Relaxed surfaces of NSc4O4 (R-3m)

Miller indices refer to the conventional cell with roughly a = 3.2 Å, c = 33.0 Å. A slab's termination, or an adsorbate's site, needn't be the most stable one. Unless it was free, the lattice is the bulk crystal's, which may come from another functional.

A (0001) slab (1 N, 4 O and 4 Sc atoms), relaxed in r2SCAN:
9
Lattice="3.2477 0 0 -1.6238 2.8126 0 0 0 24.1712" pbc="T T F"
O 0 0 7.393
Sc 0 1.875 8.107
O 1.624 0.938 9.53
Sc 0 0 10.873
N 0 1.875 12.086
Sc 1.624 0.938 13.298
O 0 0 14.641
Sc 0 1.875 16.065
O 1.624 0.938 16.778

A (10-11) slab (4 N, 16 O and 16 Sc atoms), relaxed in r2SCAN:
36
Lattice="3.2477 0 0 -1.6238 11.0817 0 0 0 26.6114" pbc="T T F"
O 1.624 8.989 7.84
Sc 0 4.41 8.356
Sc 0 10.066 8.422
O 0 6.349 8.485
Sc 1.624 7.433 9.103
O 1.624 3.695 9.201
N 0 0.311 9.311
Sc 1.624 1.549 10.083
O 0 8.8 10.162
O 1.624 6.525 11.029
O 0 2.763 11.11
Sc 1.624 10.139 11.109
Sc 1.624 4.305 11.423
N 1.624 0.328 11.937
Sc 0 7.19 12.132
O 0 5.015 12.454
Sc 0 1.616 12.849
O 1.624 8.771 12.852
O 1.624 3.024 13.759
Sc 0 10.18 13.763
O 0 6.78 14.157
Sc 0 4.605 14.48
N 0 0.386 14.675
Sc 1.624 7.49 15.188
Sc 1.624 1.656 15.502
O 0 9.033 15.502
O 1.624 5.271 15.582
O 0 2.996 16.45
Sc 1.624 10.247 16.528
N 1.624 0.403 17.301
O 1.624 8.101 17.41
Sc 1.624 4.362 17.508
O 0 5.446 18.127
Sc 0 1.729 18.189
Sc 0 7.385 18.256
O 1.624 2.806 18.771
